Relaxed crystal structures

ZrTiB4 (P6/mmm), relaxed in PBE:
{"group": "P6/mmm", "cell": {"a": 3.101, "c": 6.782}, "sites": [["Zr", "1a", 0, 0, 0], ["Ti", "1b", 0, 0, 0.5], ["B", "4h", "1/3", "2/3", 0.266]]}

ZrNb2B6 (P6/mmm), relaxed in PBE:
{"group": "P6/mmm", "cell": {"a": 3.134, "c": 10.152}, "sites": [["Zr", "1a", 0, 0, 0], ["Nb", "2e", 0, 0, 0.3394], ["B", "4h", "1/3", "2/3", 0.1741], ["B", "2d", "1/3", "2/3", 0.5]]}

ZrNbVB6 (P6mm), relaxed in PBE:
{"group": "P6mm", "cell": {"a": 3.097, "c": 9.874}, "sites": [["Zr", "1a", 0, 0, 0], ["Nb", "1a", 0, 0, 0.3512], ["V", "1a", 0, 0, 0.6663], ["B", "2b", "1/3", "2/3", 0.1808], ["B", "2b", "1/3", "2/3", 0.5186], ["B", "2b", "1/3", "2/3", 0.8198]]}

ZrCrB4 (Cmmm), no spin, relaxed in PBE:
{"group": "Cmmm", "cell": {"a": 7.143, "b": 9.154, "c": 3.313}, "sites": [["Zr", "4i", 0, 0.301, 0], ["Cr", "4g", 0.1674, 0, 0], ["B", "4j", 0, 0.0934, 0.5], ["B", "4h", 0.3782, 0, 0.5], ["B", "8q", 0.2254, 0.1581, 0.5]]}

ZrNbMoB6 (R-3m), relaxed in PBE:
{"group": "R-3m", "cell": {"a": 3.103, "c": 62.09}, "sites": [["Zr", "6c", 0, 0, 0.029], ["Nb", "6c", 0, 0, 0.0846], ["Mo", "6c", 0, 0, 0.1361], ["B", "6c", 0, 0, 0.1718], ["B", "6c", 0, 0, 0.3334], ["B", "6c", 0, 0, 0.3908], ["B", "6c", 0, 0, 0.2758], ["B", "6c", 0, 0, 0.4444], ["B", "6c", 0, 0, 0.2219]]}

ZrNbMoB7 (R-3m), relaxed in PBE:
{"group": "R-3m", "cell": {"a": 3.095, "c": 67.199}, "sites": [["Zr", "6c", 0, 0, 0.0268], ["Nb", "6c", 0, 0, 0.0785], ["Mo", "6c", 0, 0, 0.126], ["B", "6c", 0, 0, 0.1593], ["B", "6c", 0, 0, 0.1848], ["B", "6c", 0, 0, 0.3334], ["B", "6c", 0, 0, 0.3866], ["B", "6c", 0, 0, 0.2801], ["B", "6c", 0, 0, 0.4359], ["B", "6c", 0, 0, 0.2301]]}

ZrNb2B6 (P6/mmm), relaxed in PBE:
{"group": "P6/mmm", "cell": {"a": 5.421, "c": 3.391}, "sites": [["Zr", "1a", 0, 0, 0], ["Nb", "2c", "1/3", "2/3", 0], ["B", "6k", 0.3357, 0, 0.5]]}
